Relaxed structures: C2/c SrGa4O7(100) on Pa-3 SrN2O6(111)

2 cells of SrGa4O7(100) on 1 of SrN2O6(111), with [01-1] along [10-1]; the film is strained by +2.1% and −4.8% in the plane and +1.4% along its normal. The learned potential PET-MAD placed the film on the substrate, for up to three pairs of terminations. DFT then relaxed up to 6 Å on each side of the interface, with the rest of the substrate held and the rest of the film rigid, and the same atoms of each slab alone.

The interface (48 Ga, 40 N, 204 O and 32 Sr atoms), relaxed in r2SCAN+rVV10:
324
Lattice="10.8668 0 0 -5.4334 9.411 0 0 0 56" pbc="T T F"
O -0.435 4.435 7.439
O 1.803 6.835 7.44
O -1.39 7.548 7.447
O 3.215 0.15 7.476
O 9.084 2.728 7.475
O 3.958 6.554 7.489
N -1.193 3.676 8.038
N 2.841 6.572 8.046
N -1.676 8.588 8.04
O 4.313 3.709 9.239
N 10.862 0.001 9.277
O 0.133 1.245 9.27
O 5.485 1.887 9.26
N 5.423 3.137 9.252
O -1.384 3.849 9.288
O 6.475 3.813 9.277
O 2.78 6.302 9.291
O -4.432 8.673 9.296
O -1.418 8.677 9.286
O 4.282 8.912 9.289
Sr 0.001 6.27 9.362
Sr 2.748 1.503 9.606
Sr 8.182 1.635 9.615
Sr 5.358 6.277 9.616
O 1.436 3.828 9.816
O -2.846 6.251 9.817
O 1.385 8.742 9.813
N 1.74 4.094 10.997
N -2.757 5.862 10.999
N 1.01 8.867 10.998
O 6.731 0.505 11.631
O 2.516 3.327 11.63
O 1.282 5.104 11.562
O 7.064 5.58 11.642
O -1.647 5.759 11.553
O 0.363 7.965 11.563
O 1.636 0.548 11.893
O 3.798 0.615 11.863
O 9.589 1.15 11.893
O 8.439 2.986 11.867
O 4.064 5.812 11.869
O 5.077 7.727 11.898
N 2.731 0.372 12.472
N 9.182 2.183 12.469
N 4.389 6.857 12.471
O -1.352 2.412 13.65
O 4.021 7.034 13.65
O -2.668 9.376 13.65
O 4.319 2.55 13.844
O 6.499 2.466 13.844
N 5.433 3.137 13.843
O 5.482 4.396 13.844
Sr 0 0 13.991
Sr 5.433 0 13.991
Sr -2.717 4.705 13.991
Sr 2.717 4.705 13.991
O -0.048 5.015 14.137
N 0 6.274 14.138
O -1.066 6.945 14.137
O 1.114 6.861 14.137
O 8.102 0.035 14.332
O 1.413 2.377 14.332
O 6.786 6.999 14.332
N 1.026 2.545 15.519
N -3.743 7.25 15.519
N 2.717 9.027 15.519
O 0.299 1.678 16.072
O -4.129 8.313 16.072
O 3.831 8.831 16.072
O 1.364 3.58 16.151
O -3.015 6.439 16.151
O 1.651 8.803 16.151
O 5.135 1.459 16.346
O -1.651 3.745 16.267
O 7.036 3.717 16.346
O 4.129 4.235 16.346
O 3.015 6.109 16.267
O -1.364 8.968 16.267
N 4.407 0.592 16.899
N 8.15 3.521 16.899
N 3.743 5.298 16.899
O 4.021 0.76 18.086
O 8.198 3.102 18.086
O 4.081 5.549 18.086
O 1.066 5.603 18.281
O -1.114 5.687 18.281
N 0 6.274 18.28
O 0.048 7.532 18.281
Sr 0 3.137 18.427
Sr 5.433 3.137 18.427
Sr -2.717 7.843 18.427
Sr 2.717 7.843 18.427
N 0 0 18.575
O 1.114 0.587 18.574
O 9.801 0.671 18.574
O 5.385 8.152 18.574
O 6.786 0.725 18.768
O 2.668 3.172 18.768
O 6.846 5.514 18.768
N 7.124 0.976 19.955
N 2.717 2.753 19.955
N 6.46 5.682 19.955
O 6.737 2.039 20.509
O 3.831 2.557 20.509
O 5.732 4.815 20.509
O 7.851 0.165 20.588
O 1.651 2.529 20.588
O 6.798 6.717 20.588
O -1.364 2.694 20.703
O 3.783 6.882 20.703
O -2.418 9.245 20.703
O -0.299 4.596 20.782
O 1.603 6.854 20.782
O -1.304 7.372 20.782
N -1.026 3.729 21.336
N 2.717 6.658 21.336
N -1.691 8.435 21.336
O -1.413 3.897 22.523
O 2.765 6.239 22.523
O -1.352 8.686 22.523
N 0 0 22.716
O 0.048 1.259 22.717
O -4.368 8.74 22.717
O 4.319 8.823 22.717
Sr 2.717 1.569 22.864
Sr 8.15 1.569 22.864
Sr 0 6.274 22.864
Sr 5.433 6.274 22.864
O 5.385 1.878 23.01
N 5.433 3.137 23.011
O 6.548 3.724 23.01
O 4.368 3.808 23.01
O 1.352 3.862 23.205
O -2.765 6.309 23.205
O 1.413 8.651 23.205
N 1.592 4.029 24.439
N -2.706 5.878 24.368
N 1.047 8.808 24.411
O -1.581 5.753 24.926
O 0.3 7.96 24.931
O 6.89 0.393 25.04
O 1.191 5.063 25.003
O 7.131 5.559 25
O 9.648 1.079 25.127
O 2.227 3.146 25.051
O 5.24 7.705 25.12
O 2.109 0.358 25.189
O 8.51 2.927 25.171
O 4.041 5.913 25.363
O 4.14 1.014 25.599
N 9.336 2.147 25.679
N 4.45 6.989 25.795
N 3.029 0.678 25.998
O -1.002 2.443 26.789
O 4.108 7.426 26.934
Sr 0.29 0.035 27
Sr -2.291 4.76 27.141
O 2.766 0.641 27.236
O -3.672 7.16 27.28
O 6.414 3.193 27.52
N 5.379 3.897 27.704
O 0.082 5.894 27.654
N 0.053 7.152 27.711
O -1.035 7.759 27.66
O 7.91 0.726 27.811
O 4.264 3.344 27.802
O 5.475 5.133 27.797
O 1.122 7.778 27.834
O 1.321 3.361 28.114
Sr 5.218 0.836 28.255
Sr 2.795 5.688 28.405
N -3.641 7.14 28.508
N 8.577 0.827 28.82
N 0.446 2.959 28.839
O -3.125 6.208 29.14
O -4.189 8.121 29.132
O 4.051 9.358 29.108
O 0.44 1.757 29.242
O -0.547 3.722 29.157
O 8.469 1.767 29.64
O 3.487 0.331 30.227
O 6.269 0.047 30.432
O 2.601 4.23 30.529
O 2.412 6.982 30.515
O 5.183 2.567 30.556
Ga -3.317 8.834 30.817
Ga 10.069 0.959 30.869
O 5.23 5.539 30.932
Ga -1.04 4.192 31.072
Ga 4.285 3.979 31.205
O -0.143 5.672 31.219
Ga 4.907 0.927 31.254
Ga 1.665 5.561 31.373
Ga 2.038 8.526 31.377
O 8.027 4.2 31.457
Ga 6.878 5.694 31.485
O -4.825 9.407 31.607
O -0.459 2.587 31.714
O -2.969 7.235 31.654
O 3.552 9.397 31.98
O 4.672 0.714 33.1
O 4.238 3.621 33.106
O 1.379 8.158 33.111
O 1.976 5.441 33.198
Ga 7.834 3.869 33.335
Ga 5.004 8.806 33.277
Ga -2.922 7.314 33.516
Ga -0.141 2.523 33.553
O 7.127 5.58 33.575
Ga 5.06 2.262 34.081
O 6.842 2.577 34.068
O -1.386 3.769 34.093
Ga 2.744 4.039 34.108
Ga 2.405 6.977 34.132
O 4.14 7.397 34.105
Ga -0.031 8.714 34.129
O 1.519 2.74 34.195
O -4.207 8.356 34.16
O 10.242 0.938 34.278
O -1.345 7.482 34.341
O 5.99 0.117 35.662
Sr 1.812 0.834 35.656
Sr 8.319 1.444 35.66
O 4.141 2.155 35.658
O 3.273 4.823 35.662
Sr -0.905 5.54 35.656
Sr 5.602 6.149 35.66
O 1.424 6.86 35.658
O -0.05 1.442 37.174
Ga 4.71 2.945 37.204
O 8.724 3.365 37.171
Ga 2.305 4.704 37.207
O -2.766 6.148 37.174
Ga 1.993 7.65 37.204
O 6.008 8.071 37.171
Ga -0.412 9.41 37.207
O 5.864 4.318 37.264
O 0.537 4.395 37.266
O 3.147 9.024 37.264
O -2.18 9.101 37.266
Ga -0.49 3.042 37.907
Ga 7.554 4.546 37.898
Ga -3.207 7.748 37.907
Ga 4.838 9.251 37.898
O 5.526 1.538 38.141
O 3.12 3.283 38.129
O 2.809 6.244 38.141
O 0.404 7.988 38.129
O 7.808 4.595 39.746
O 5.091 9.3 39.746
O -0.651 2.851 39.757
O -3.368 7.556 39.757
Ga 5.781 1.586 39.988
Ga 2.959 3.09 39.978
Ga 3.065 6.291 39.988
Ga 0.243 7.795 39.978
O 1.933 1.734 40.617
O 7.472 1.813 40.62
O -0.784 6.439 40.617
O 4.755 6.519 40.62
Ga 0.165 1.429 40.679
O 4.609 2.761 40.718
Ga 8.626 3.188 40.681
O 2.524 4.689 40.716
Ga -2.552 6.134 40.679
O 1.892 7.467 40.718
Ga 5.909 7.893 40.681
O -0.192 9.394 40.716
Sr 3.376 0.594 42.227
O 10.065 1.305 42.225
O -1.669 3.973 42.229
Sr 5.019 4.69 42.223
Sr 0.659 5.299 42.227
O 7.348 6.01 42.225
O -4.386 8.679 42.229
Sr 2.302 9.395 42.223
O 5.874 0.593 43.74
O 3.782 2.516 43.737
O 3.158 5.298 43.74
O 1.065 7.221 43.737
Ga -0.213 2.067 43.774
O 0.912 3.457 43.793
O 6.485 3.555 43.803
Ga 8.253 3.825 43.78
Ga -2.93 6.773 43.774
O -1.804 8.163 43.793
O 3.768 8.26 43.803
Ga 5.536 8.53 43.78
Ga 2.596 3.694 44.448
Ga -0.121 8.399 44.448
Ga 5.447 2.207 44.452
Ga 2.73 6.913 44.452
O 0.602 0.657 44.731
O 9.073 2.409 44.725
O -2.115 5.363 44.731
O 6.356 7.114 44.725
O 5.382 2.13 46.287
O 2.686 3.711 46.284
O 2.665 6.835 46.287
O -0.031 8.416 46.284
Ga 0.829 0.653 46.582
Ga 8.96 2.208 46.576
Ga -1.887 5.358 46.582
Ga 6.243 6.913 46.576
O 8.322 3.784 47.248
O 5.605 8.489 47.248
Ga 6.168 0.418 47.349
O 2.495 0.861 47.285
O 7.944 0.869 47.275
O -0.217 1.994 47.251
Ga 3.775 2.172 47.349
Ga 3.451 5.123 47.349
O -0.222 5.566 47.285
O 5.228 5.574 47.275
O -2.933 6.7 47.251
Ga 1.058 6.877 47.349
Sr 6.166 3.535 48.294
Sr 1.081 3.735 48.299
Sr 3.449 8.24 48.294
Sr -1.636 8.44 48.299
O 4.967 1.184 48.539
O 3.713 3.597 48.535
O 2.251 5.89 48.539
O 0.996 8.303 48.535

The strained slab of C2/c SrGa4O7(100) alone (48 Ga, 84 O and 12 Sr atoms), relaxed in r2SCAN+rVV10:
144
Lattice="10.8668 0 0 -5.4334 9.411 0 0 0 32" pbc="T T F"
O 7.819 0.831 7.135
O 5.102 5.537 7.134
O 5.174 2.535 7.25
O 2.457 7.24 7.25
O 2.575 0.938 7.298
O 2.441 4.093 7.323
O -0.142 5.643 7.297
O -0.275 8.799 7.323
Ga 9.486 1.005 7.436
Ga 6.77 5.71 7.436
Ga 4.391 0.973 7.616
Ga 4.196 3.979 7.599
Ga 1.674 5.678 7.616
Ga 1.479 8.684 7.599
O -0.492 2.538 7.867
Ga -1.076 4.337 7.9
O 7.919 4.358 7.896
O -3.209 7.244 7.867
Ga -3.793 9.042 7.9
O 5.202 9.063 7.896
O 4.476 0.908 9.59
O 4.296 3.938 9.594
O 1.759 5.614 9.59
O 1.58 8.644 9.594
Ga -0.045 2.552 9.724
Ga -2.762 7.257 9.724
Ga 7.703 4.046 9.756
Ga 4.986 8.752 9.756
O -1.265 3.982 9.944
O -3.982 8.687 9.944
O 10.08 1.021 10.404
Ga 4.997 2.447 10.437
Ga 2.663 4.233 10.41
O 7.363 5.726 10.404
Ga 2.281 7.152 10.438
Ga -0.054 8.938 10.41
O 1.498 2.817 10.558
O 6.819 2.755 10.579
O -1.219 7.522 10.558
O 4.102 7.46 10.579
O 5.968 0.155 12.032
Sr 1.79 0.871 12.026
Sr 8.296 1.481 12.03
O 4.119 2.192 12.028
O 3.251 4.86 12.032
Sr -0.927 5.577 12.026
Sr 5.58 6.186 12.03
O 1.402 6.897 12.028
O -0.072 1.48 13.544
O 8.702 3.403 13.54
O -2.789 6.185 13.544
O 5.985 8.108 13.54
Ga 4.999 0.036 13.576
Ga 4.688 2.982 13.574
O 0.514 4.432 13.636
O 5.842 4.356 13.634
Ga 2.283 4.741 13.576
Ga 1.971 7.687 13.574
O -2.202 9.138 13.636
O 3.125 9.061 13.634
Ga -0.513 3.079 14.276
Ga 7.532 4.583 14.268
Ga -3.229 7.785 14.276
Ga 4.815 9.289 14.268
O 5.504 1.575 14.511
O 3.098 3.32 14.499
O 2.787 6.281 14.511
O 0.382 8.025 14.499
O -0.673 2.888 16.127
O 7.786 4.632 16.116
O -3.39 7.594 16.127
O 5.069 9.337 16.116
Ga 2.937 3.127 16.348
Ga 0.22 7.832 16.348
Ga 5.759 1.623 16.358
Ga 3.042 6.329 16.358
Ga 0.142 1.466 17.049
O 1.911 1.771 16.987
O 7.449 1.851 16.99
Ga -2.574 6.171 17.049
O -0.806 6.476 16.987
O 4.733 6.556 16.99
O 5.219 0.02 17.086
O 4.586 2.798 17.088
Ga 8.604 3.225 17.051
O 2.502 4.726 17.086
O 1.87 7.504 17.088
Ga 5.887 7.93 17.051
Sr 7.714 0.021 18.593
Sr 3.354 0.631 18.597
O 10.043 1.342 18.595
O -1.692 4.01 18.599
Sr 4.997 4.727 18.593
Sr 0.637 5.337 18.597
O 7.326 6.048 18.595
O -4.408 8.716 18.599
O 5.852 0.63 20.11
Ga -0.235 2.104 20.144
O 3.759 2.553 20.107
O 3.135 5.335 20.11
Ga -2.952 6.81 20.144
O 1.043 7.258 20.107
O 0.89 3.495 20.163
O 6.462 3.592 20.173
Ga 8.231 3.862 20.15
O -1.827 8.2 20.163
O 3.746 8.297 20.173
Ga 5.514 8.568 20.15
Ga 5.424 2.244 20.822
Ga 2.573 3.731 20.818
Ga 2.708 6.95 20.822
Ga -0.143 8.436 20.818
O 0.58 0.694 21.101
O 9.05 2.446 21.095
O -2.137 5.4 21.101
O 6.334 7.152 21.095
O 5.359 2.167 22.657
O 2.663 3.748 22.654
O 2.643 6.872 22.657
O -0.053 8.454 22.654
Ga 8.938 2.245 22.946
Ga 6.221 6.95 22.946
Ga 0.807 0.69 22.952
Ga -1.91 5.396 22.952
O 7.922 0.906 23.645
O -0.239 2.032 23.621
O 8.3 3.821 23.618
O 5.205 5.611 23.645
O -2.956 6.737 23.621
O 5.583 8.527 23.618
Ga 6.146 0.455 23.719
O 2.473 0.898 23.655
Ga 3.752 2.209 23.719
Ga 3.429 5.16 23.719
O -0.244 5.603 23.655
Ga 1.036 6.914 23.719
Sr 6.144 3.572 24.664
Sr 1.058 3.772 24.669
Sr 3.427 8.277 24.664
Sr -1.658 8.477 24.669
O 4.945 1.221 24.909
O 3.69 3.634 24.905
O 2.228 5.927 24.909
O 0.974 8.34 24.905

The strained slab of C2/c SrGa4O7(100) alone (48 Ga, 84 O and 12 Sr atoms), relaxed in r2SCAN+rVV10:
144
Lattice="10.8668 0 0 -5.4334 9.411 0 0 0 32" pbc="T T F"
O -1.576 4.864 6.588
O 3.857 4.864 6.587
Sr -0.536 7.141 6.919
Sr 4.898 7.141 6.919
O -1.642 9.349 7.481
O 3.791 9.349 7.481
O 0.395 2.313 7.608
O 5.828 2.313 7.608
Ga -0.526 3.803 7.705
Ga 4.908 3.803 7.705
O -4.52 8.735 7.79
O 0.913 8.735 7.79
Ga -2.864 5.115 7.948
Ga 2.569 5.114 7.947
Ga -0.185 0.731 8.242
Ga 5.249 0.731 8.242
O 0.73 5.184 8.389
O 6.164 5.184 8.389
O -2.358 6.787 8.411
O 3.075 6.787 8.411
Ga -2.891 8.541 8.492
Ga 2.542 8.54 8.492
O -2.032 3.704 8.838
O 3.402 3.704 8.838
O -0.363 0.666 10.159
O 5.07 0.666 10.159
Ga 0.749 5.613 10.347
Ga 6.182 5.613 10.347
O -3.084 9.011 10.259
O 2.35 9.011 10.258
Ga -1.947 3.849 10.652
Ga 3.486 3.849 10.652
O 0.083 7.188 10.956
O 5.516 7.188 10.956
O 2.345 5.208 11.117
O 7.779 5.208 11.117
Ga -4.72 8.877 11.132
Ga 0.714 8.877 11.132
Ga 3.506 0.668 11.195
Ga 8.94 0.668 11.195
O -0.305 4.372 11.177
O 5.128 4.372 11.177
O 2.986 2.349 11.497
O 8.42 2.349 11.497
O 1.073 0.3 12.72
O 6.507 0.3 12.72
Sr 1.058 2.98 12.718
Sr 6.491 2.98 12.718
Sr -1.65 6.451 12.714
Sr 3.783 6.451 12.714
O -1.671 9.128 12.716
O 3.762 9.128 12.716
O 2.519 4.292 14.228
O 7.953 4.292 14.228
O -0.193 5.143 14.232
O 5.241 5.143 14.232
Ga 4.162 0.605 14.262
Ga 9.595 0.605 14.262
O -0.659 2.292 14.322
O 4.775 2.292 14.322
O -3.362 7.127 14.323
O 2.071 7.127 14.323
Ga -3.979 8.813 14.264
Ga 1.455 8.813 14.264
Ga -1.307 3.869 14.956
Ga 4.127 3.869 14.956
Ga 1.413 5.561 14.964
Ga 6.847 5.561 14.964
O 2.536 0.609 15.199
O 7.969 0.609 15.199
O -0.184 8.809 15.187
O 5.25 8.809 15.187
O -1.391 4.113 16.803
O 4.042 4.113 16.803
O 1.328 5.327 16.815
O 6.761 5.327 16.815
Ga 2.45 0.854 17.046
Ga 7.883 0.854 17.046
Ga -0.271 8.572 17.036
Ga 5.163 8.572 17.036
O 1.802 2.431 17.678
O 7.235 2.431 17.678
Ga 2.415 4.118 17.739
Ga 7.848 4.118 17.739
Ga -0.312 5.322 17.736
Ga 5.122 5.322 17.736
O -0.932 7.006 17.675
O 4.502 7.006 17.675
O 4.054 0.426 17.776
O 9.487 0.426 17.776
O -4.102 8.995 17.774
O 1.332 8.995 17.774
Sr 0.085 1.746 19.281
Sr 5.519 1.746 19.281
O 0.064 4.423 19.283
O 5.498 4.423 19.283
O -2.624 5.006 19.287
O 2.809 5.006 19.287
Sr -2.64 7.686 19.285
Sr 2.793 7.686 19.285
O 3.589 2.373 20.504
O 9.023 2.373 20.504
O 1.457 0.354 20.818
O 6.89 0.354 20.818
Ga 3.069 4.053 20.809
Ga 8.502 4.053 20.809
Ga 0.425 5.263 20.872
Ga 5.858 5.263 20.872
O -1.19 8.936 20.867
O 4.243 8.936 20.867
O 1.06 6.951 21.04
O 6.493 6.951 21.04
Ga 3.097 0.871 21.356
Ga 8.531 0.871 21.356
O -1.214 5.129 21.743
O 4.219 5.129 21.743
Ga 0.399 8.529 21.655
Ga 5.832 8.529 21.655
O 1.502 4.061 21.837
O 6.935 4.061 21.837
O 3.183 1.018 23.167
O 8.616 1.018 23.167
Ga -1.404 5.599 23.512
Ga 4.03 5.599 23.512
O -1.932 7.355 23.585
O 3.502 7.355 23.585
O -5.014 8.949 23.61
O 0.419 8.949 23.61
Ga 1.328 3.99 23.757
Ga 6.761 3.99 23.757
Ga -1.416 9.022 24.066
Ga 4.017 9.022 24.066
O 0.23 5.401 24.198
O 5.664 5.401 24.198
Ga 1.676 0.923 24.305
Ga 7.109 0.923 24.305
O 0.752 2.412 24.392
O 6.186 2.412 24.392
O -2.652 4.789 24.519
O 2.781 4.789 24.519
Sr -3.754 6.997 25.076
Sr 1.679 6.997 25.076
O -2.703 9.275 25.418
O 2.731 9.275 25.418

The strained slab of C2/c SrGa4O7(100) alone (48 Ga, 84 O and 12 Sr atoms), relaxed in r2SCAN+rVV10:
144
Lattice="10.8668 0 0 -5.4334 9.411 0 0 0 32" pbc="T T F"
O -1.542 5.158 7.091
O 3.891 5.158 7.091
O 1.174 5.28 7.091
O 6.608 5.279 7.09
Sr -0.256 3.066 7.364
Sr 5.176 3.066 7.364
Sr -2.973 7.373 7.363
Sr 2.459 7.373 7.363
O 2.925 2.853 8.339
O 8.36 2.852 8.339
Ga 2.438 4.619 8.282
Ga 7.872 4.618 8.281
Ga -0.279 5.819 8.281
Ga 5.155 5.819 8.281
O 0.207 7.587 8.334
O 5.642 7.586 8.335
O 0.594 1.066 8.366
O 6.028 1.066 8.366
O -2.124 9.374 8.366
O 3.309 9.373 8.366
Ga -0.442 9.13 9.047
Ga 4.991 9.129 9.048
Ga 2.275 1.31 9.052
Ga 7.709 1.31 9.052
O 0.566 4.449 9.348
O 5.999 4.449 9.347
O -2.151 5.99 9.347
O 3.282 5.99 9.347
O 2.159 1.115 10.901
O 7.593 1.115 10.901
O -0.559 9.329 10.894
O 4.875 9.329 10.895
Ga 0.532 4.358 11.186
Ga 5.965 4.358 11.185
Ga -2.184 6.083 11.185
Ga 3.25 6.083 11.185
O -0.116 2.782 11.829
O 5.317 2.782 11.829
O -2.831 7.661 11.825
O 2.603 7.661 11.826
Ga 0.526 1.113 11.85
Ga 5.96 1.113 11.85
O 2.146 4.793 11.896
O 7.58 4.793 11.896
O -0.569 5.65 11.894
O 4.864 5.65 11.894
Ga -2.186 9.328 11.853
Ga 3.248 9.328 11.853
O 0.863 0.219 13.399
O 6.297 0.219 13.399
O 3.608 0.802 13.402
O 9.041 0.802 13.402
Sr -1.842 3.482 13.401
Sr 3.592 3.482 13.401
Sr 0.884 6.953 13.397
Sr 6.317 6.953 13.397
Ga 1.263 1.107 14.944
Ga 6.696 1.107 14.944
O -0.38 4.794 14.911
O 5.053 4.794 14.911
O -3.092 5.645 14.914
O 2.341 5.645 14.914
Ga -1.444 9.315 14.947
Ga 3.989 9.315 14.947
O 1.875 2.793 15.005
O 7.309 2.793 15.005
O -0.828 7.629 15.006
O 4.606 7.629 15.006
Ga 1.227 4.371 15.638
Ga 6.661 4.371 15.638
Ga -1.486 6.063 15.647
Ga 3.947 6.063 15.647
O -0.364 1.11 15.881
O 5.07 1.11 15.881
O -3.083 9.31 15.87
O 2.35 9.31 15.87
O 1.143 4.615 17.486
O 6.576 4.615 17.486
O -1.571 5.828 17.497
O 3.862 5.828 17.497
Ga -0.45 1.355 17.728
Ga 4.984 1.355 17.728
Ga -3.17 9.074 17.719
Ga 2.264 9.074 17.719
O -1.098 2.933 18.36
O 4.336 2.933 18.36
Ga -0.485 4.62 18.421
Ga 4.949 4.62 18.421
Ga -3.211 5.824 18.419
Ga 2.223 5.824 18.419
O -3.831 7.508 18.358
O 1.603 7.508 18.358
O 3.866 0.086 18.456
O 9.299 0.086 18.456
O 1.155 0.927 18.459
O 6.588 0.927 18.459
Sr 2.619 2.247 19.964
Sr 8.053 2.247 19.964
O -2.835 4.924 19.965
O 2.599 4.924 19.965
O -0.09 5.507 19.969
O 5.343 5.507 19.969
Sr -0.106 8.187 19.968
Sr 5.327 8.187 19.968
O 0.781 2.961 21.438
O 6.215 2.961 21.438
O -1.944 7.534 21.417
O 3.489 7.534 21.417
O 1.2 0.088 21.572
O 6.634 0.088 21.572
Ga 0.137 4.676 21.596
Ga 5.57 4.676 21.596
Ga -2.592 5.807 21.56
Ga 2.842 5.807 21.56
O 3.83 1.151 22.045
O 9.263 1.151 22.045
Ga -2.614 8.955 22.232
Ga 2.82 8.955 22.232
Ga 0.241 1.485 22.267
Ga 5.675 1.485 22.267
O -1.516 4.585 22.4
O 3.917 4.585 22.4
O 1.207 5.939 22.413
O 6.64 5.939 22.413
O 0.032 1.084 24.12
O 5.465 1.084 24.12
Ga 3.619 1.476 24.104
Ga 9.053 1.476 24.104
O -2.77 9.281 24.093
O 2.663 9.281 24.093
Ga -1.611 4.533 24.382
Ga 3.822 4.533 24.382
Ga 1.125 5.875 24.412
Ga 6.558 5.875 24.412
Ga -4.512 8.97 24.568
Ga 0.921 8.97 24.568
O 2.959 2.937 24.709
O 8.393 2.937 24.709
O 0.145 4.416 24.664
O 5.578 4.416 24.664
O -2.568 5.991 24.743
O 2.865 5.991 24.743
O 0.249 7.443 24.904
O 5.683 7.443 24.904
